Relaxed surfaces of YSc2Rh (Pnma)

Miller indices refer to the conventional cell with roughly a = 7.0 Å, b = 8.9 Å, c = 6.0 Å. A slab's termination, or an adsorbate's site, needn't be the most stable one. Unless it was free, the lattice is the bulk crystal's, which may come from another functional.

A (100) slab with O added as an adsorbate (1 O, 8 Rh, 16 Sc and 8 Y atoms), relaxed in RPBE with the first 16 atoms held:
33
Lattice="6.09 0 0 0 9.0033 0 0 0 28.3116" pbc="T T F"
Sc 0.577 0.075 6.825
Sc 0.577 4.427 6.825
Y 3.269 6.752 7.205
Y 3.732 2.251 7.558
Rh 0.564 2.251 8.265
Rh 0.776 6.752 8.324
Sc 5.01 5.067 9.301
Sc 5.01 8.438 9.301
Sc 1.913 0.404 9.788
Sc 1.913 4.098 9.788
Rh 3.183 6.752 10.137
Y 5.237 2.251 10.915
Y 0.63 6.752 11.547
Rh 2.394 2.251 11.813
Sc 3.871 5.114 12.442
Sc 3.871 8.391 12.442
Sc 0.837 0.611 13.363
Sc 0.816 3.885 13.396
Rh 5.441 6.677 13.983
Y 3.679 2.277 14.259
Y 2.189 6.74 14.942
Rh 0.145 2.213 15.712
Sc 4.918 8.566 15.942
Sc 4.976 4.903 16.049
Sc 1.957 0.589 16.487
Sc 1.968 3.906 16.575
Rh 3.878 2.264 17.473
Rh 3.756 6.741 17.573
Y 0.717 6.959 18.331
Y 0.315 2.046 18.714
O 1.388 0.049 18.857
Sc 3.405 0.017 18.993
Sc 3.722 4.565 19.003

A (100) slab with O added as an adsorbate (1 O, 8 Rh, 16 Sc and 8 Y atoms), relaxed in RPBE with the first 16 atoms held:
33
Lattice="6.09 0 0 0 9.0033 0 0 0 28.3116" pbc="T T F"
Sc 0.577 0.075 6.825
Sc 0.577 4.427 6.825
Y 3.269 6.752 7.205
Y 3.732 2.251 7.558
Rh 0.564 2.251 8.265
Rh 0.776 6.752 8.324
Sc 5.01 5.067 9.301
Sc 5.01 8.438 9.301
Sc 1.913 0.404 9.788
Sc 1.913 4.098 9.788
Rh 3.183 6.752 10.137
Y 5.237 2.251 10.915
Y 0.63 6.752 11.547
Rh 2.394 2.251 11.813
Sc 3.871 5.114 12.442
Sc 3.871 8.391 12.442
Sc 0.801 0.622 13.426
Sc 0.867 3.876 13.352
Rh 5.455 6.891 13.989
Y 3.689 2.204 14.276
Y 2.164 6.787 14.929
Rh 0.141 2.351 15.71
Sc 5.01 5.006 15.872
Sc 4.89 8.612 16.057
Sc 2.113 3.95 16.46
Sc 1.867 0.604 16.641
Rh 3.808 2.237 17.517
Rh 3.433 6.822 17.519
Y 0.596 6.521 18.482
Y 0.282 2.701 18.727
Sc 3.78 0.016 18.997
Sc 3.829 4.711 19.049
O 5.765 4.71 19.446

A (100) slab with CO added as an adsorbate (1 C, 1 O, 8 Rh, 16 Sc and 8 Y atoms), relaxed in RPBE with the first 16 atoms held:
34
Lattice="6.09 0 0 0 9.0033 0 0 0 28.3116" pbc="T T F"
Sc 0.577 0.075 6.825
Sc 0.577 4.427 6.825
Y 3.269 6.752 7.205
Y 3.732 2.251 7.558
Rh 0.564 2.251 8.265
Rh 0.776 6.752 8.324
Sc 5.01 5.067 9.301
Sc 5.01 8.438 9.301
Sc 1.913 0.404 9.788
Sc 1.913 4.098 9.788
Rh 3.183 6.752 10.137
Y 5.237 2.251 10.915
Y 0.63 6.752 11.547
Rh 2.394 2.251 11.813
Sc 3.871 5.114 12.442
Sc 3.871 8.391 12.442
Sc 0.856 0.611 13.346
Sc 0.762 3.889 13.405
Rh 5.463 6.539 14.056
Y 3.642 2.308 14.279
Y 2.217 6.723 14.897
Rh 0.111 2.111 15.54
Sc 4.939 8.582 15.951
Sc 5.006 4.834 16.34
Sc 1.962 0.535 16.504
Sc 1.821 3.958 16.562
Rh 3.721 2.149 17.439
Rh 3.4 6.951 17.461
C 0.15 4.592 18.107
Y 0.632 6.865 18.43
Y 0.183 2.281 18.629
O 1.347 4.535 18.938
Sc 3.47 4.626 18.984
Sc 3.65 8.982 19.01

A (100) slab with CO added as an adsorbate (1 C, 1 O, 8 Rh, 16 Sc and 8 Y atoms), relaxed in RPBE with the first 16 atoms held:
34
Lattice="6.09 0 0 0 9.0033 0 0 0 28.3116" pbc="T T F"
Sc 0.577 0.075 6.825
Sc 0.577 4.427 6.825
Y 3.269 6.752 7.205
Y 3.732 2.251 7.558
Rh 0.564 2.251 8.265
Rh 0.776 6.752 8.324
Sc 5.01 5.067 9.301
Sc 5.01 8.438 9.301
Sc 1.913 0.404 9.788
Sc 1.913 4.098 9.788
Rh 3.183 6.752 10.137
Y 5.237 2.251 10.915
Y 0.63 6.752 11.547
Rh 2.394 2.251 11.813
Sc 3.871 5.114 12.442
Sc 3.871 8.391 12.442
Sc 0.843 0.615 13.394
Sc 0.832 3.878 13.399
Rh 5.428 6.706 13.988
Y 3.687 2.253 14.279
Y 2.172 6.772 14.926
Rh 0.146 2.198 15.702
Sc 4.926 8.542 15.931
Sc 4.936 4.9 16.005
Sc 1.991 0.603 16.607
Sc 1.944 3.933 16.563
Rh 3.877 2.371 17.394
Rh 3.578 6.621 17.451
Y 0.671 6.946 18.456
Y 0.343 2.104 18.846
Sc 3.723 4.52 18.974
Sc 3.492 8.998 19.112
C 1.402 0.036 19.266
O 6.064 8.939 19.519

A (100) slab with CO added as an adsorbate (1 C, 1 O, 8 Rh, 16 Sc and 8 Y atoms), relaxed in RPBE with the first 16 atoms held:
34
Lattice="6.09 0 0 0 9.0033 0 0 0 28.3116" pbc="T T F"
Sc 0.577 0.075 6.825
Sc 0.577 4.427 6.825
Y 3.269 6.752 7.205
Y 3.732 2.251 7.558
Rh 0.564 2.251 8.265
Rh 0.776 6.752 8.324
Sc 5.01 5.067 9.301
Sc 5.01 8.438 9.301
Sc 1.913 0.404 9.788
Sc 1.913 4.098 9.788
Rh 3.183 6.752 10.137
Y 5.237 2.251 10.915
Y 0.63 6.752 11.547
Rh 2.394 2.251 11.813
Sc 3.871 5.114 12.442
Sc 3.871 8.391 12.442
Sc 0.826 0.614 13.387
Sc 0.805 3.883 13.4
Rh 5.458 6.709 14.008
Y 3.627 2.265 14.294
Y 2.21 6.727 14.889
Rh 0.102 2.121 15.568
Sc 4.933 8.575 15.983
Sc 4.951 4.902 16.095
Sc 1.937 0.509 16.552
Sc 1.845 3.952 16.625
Rh 3.701 2.124 17.514
Rh 3.353 6.867 17.487
C 0.054 4.504 17.984
Y 0.655 6.737 18.477
Y 0.231 2.279 18.705
Sc 4.023 4.672 18.92
Sc 3.698 8.925 19.003
O 5.996 4.64 19.48

A (100) slab (8 Rh, 16 Sc and 8 Y atoms), relaxed in RPBE with the first 16 atoms held:
32
Lattice="6.09 0 0 0 9.0033 0 0 0 28.3116" pbc="T T F"
Sc 0.577 0.075 6.825
Sc 0.577 4.427 6.825
Y 3.269 6.752 7.205
Y 3.732 2.251 7.558
Rh 0.564 2.251 8.265
Rh 0.776 6.752 8.324
Sc 5.01 5.067 9.301
Sc 5.01 8.438 9.301
Sc 1.913 0.404 9.788
Sc 1.913 4.098 9.788
Rh 3.183 6.752 10.137
Y 5.237 2.251 10.915
Y 0.63 6.752 11.547
Rh 2.394 2.251 11.813
Sc 3.871 5.114 12.442
Sc 3.871 8.391 12.442
Sc 0.828 0.613 13.371
Sc 0.823 3.889 13.375
Rh 5.444 6.745 13.996
Y 3.676 2.251 14.266
Y 2.193 6.754 14.903
Rh 0.138 2.249 15.679
Sc 4.96 4.908 16.028
Sc 4.962 8.592 16.022
Sc 1.966 0.566 16.512
Sc 1.964 3.936 16.511
Rh 3.824 2.254 17.487
Rh 3.618 6.751 17.554
Y 0.692 6.755 18.259
Y 0.228 2.254 18.608
Sc 3.619 4.572 18.989
Sc 3.624 8.934 18.987
